Relaxed structures: Ru(0001) on YTaO4(010) (M′-fergusonite structure)

The metal film is strained to fit the substrate, and the learned potential PET-MAD placed it. DFT then relaxed the substrate's upper half and the film's two nearest planes, with the rest of the film rigid.

The substrate's slab alone (48 O, 12 Ta and 12 Y atoms), relaxed in r2SCAN+rVV10:
72
Lattice="-4.7196 -5.0706 0 6.4343 -10.1411 0 0 0 29.5826" pbc="T T F"
O 1.075 -11.585 5.5
O -1.434 -8.698 5.5
O 3.857 -8.698 5.5
O 0.503 -6.514 5.5
O -2.006 -3.627 5.5
O -0.068 -1.444 5.5
Y 2.466 -10.142 6.436
Y -3.397 -5.071 6.436
Y 1.894 -5.071 6.436
Ta -0.465 -7.606 6.614
Ta 4.826 -7.606 6.614
Ta -1.037 -2.536 6.614
O 1.498 -13.894 7.355
O 4.005 -11.459 7.354
O 0.927 -8.823 7.355
O -1.857 -6.388 7.354
O 3.434 -6.388 7.354
O 0.355 -3.753 7.355
O 1.342 -11.509 8.155
O -1.702 -8.773 8.156
O 3.59 -8.773 8.156
O 0.771 -6.439 8.155
O -2.273 -3.703 8.156
O 0.199 -1.368 8.155
Ta 2.752 -12.677 8.85
Ta 2.18 -7.606 8.85
Ta 1.609 -2.535 8.85
Y -0.18 -10.141 9.198
Y 5.112 -10.141 9.198
Y -0.751 -5.071 9.198
O 2.089 -13.935 10.042
O 3.414 -11.418 10.042
O 1.518 -8.864 10.042
O -2.448 -6.348 10.042
O 2.843 -6.348 10.042
O 0.946 -3.793 10.042
O 0.786 -11.415 10.966
O -1.146 -8.867 10.966
O 4.145 -8.867 10.966
O 0.215 -6.344 10.966
O -1.718 -3.797 10.966
O -0.357 -1.274 10.966
Y 2.466 -10.141 11.794
Y -3.397 -5.071 11.794
Y 1.894 -5.071 11.794
Ta -0.466 -7.606 12.148
Ta 4.825 -7.606 12.148
Ta -1.037 -2.535 12.148
O 1.518 -13.844 12.835
O 3.985 -11.509 12.835
O 0.946 -8.773 12.835
O -1.878 -6.439 12.835
O 3.413 -6.439 12.835
O 0.375 -3.703 12.835
O 1.357 -11.462 13.648
O -1.717 -8.821 13.648
O 3.575 -8.821 13.648
O 0.785 -6.391 13.648
O -2.288 -3.75 13.648
O 0.214 -1.321 13.648
Ta 2.751 -12.677 14.384
Ta 2.18 -7.606 14.384
Ta 1.608 -2.535 14.384
Y -0.18 -10.141 14.562
Y 5.111 -10.141 14.562
Y -0.752 -5.071 14.562
O 1.783 -13.77 15.496
O 3.72 -11.583 15.496
O 1.211 -8.7 15.496
O -2.143 -6.513 15.496
O 3.148 -6.513 15.496
O 0.64 -3.629 15.496

The strained film alone (52 Ru atoms), relaxed in r2SCAN+rVV10:
52
Lattice="-4.7196 -5.0706 0 6.4343 -10.1411 0 0 0 29.5826" pbc="T T F"
Ru 1.897 -12.874 17.762
Ru 4.207 -11.704 17.762
Ru -0.314 -11.314 17.762
Ru 1.997 -10.144 17.762
Ru 4.307 -8.973 17.762
Ru -0.214 -8.583 17.762
Ru 2.096 -7.413 17.762
Ru -2.425 -7.023 17.762
Ru -0.115 -5.853 17.762
Ru 2.195 -4.683 17.762
Ru -2.326 -4.293 17.762
Ru -0.016 -3.123 17.762
Ru 0.083 -0.393 17.762
Ru 1.115 -14.206 19.826
Ru 3.425 -13.035 19.826
Ru 1.214 -11.475 19.826
Ru 3.524 -10.305 19.826
Ru -0.997 -9.915 19.826
Ru 1.313 -8.745 19.826
Ru 3.623 -7.575 19.826
Ru -0.898 -7.185 19.826
Ru 1.412 -6.015 19.826
Ru -3.109 -5.625 19.826
Ru -0.799 -4.454 19.826
Ru 1.512 -3.284 19.826
Ru -0.699 -1.724 19.826
Ru 1.897 -12.876 21.966
Ru 4.208 -11.705 21.966
Ru -0.313 -11.315 21.966
Ru 1.997 -10.145 21.966
Ru 4.307 -8.975 21.966
Ru -0.214 -8.585 21.966
Ru 2.096 -7.415 21.966
Ru -2.425 -7.025 21.966
Ru -0.115 -5.855 21.966
Ru 2.195 -4.685 21.966
Ru -2.326 -4.295 21.966
Ru -0.016 -3.125 21.966
Ru 0.084 -0.394 21.966
Ru 1.094 -14.176 24.094
Ru 3.405 -13.006 24.094
Ru 1.194 -11.445 24.094
Ru 3.504 -10.275 24.094
Ru -1.017 -9.885 24.094
Ru 1.293 -8.715 24.094
Ru 3.603 -7.545 24.094
Ru -0.918 -7.155 24.094
Ru 1.392 -5.985 24.094
Ru -3.129 -5.595 24.094
Ru -0.819 -4.425 24.094
Ru 1.491 -3.255 24.094
Ru -0.72 -1.694 24.094
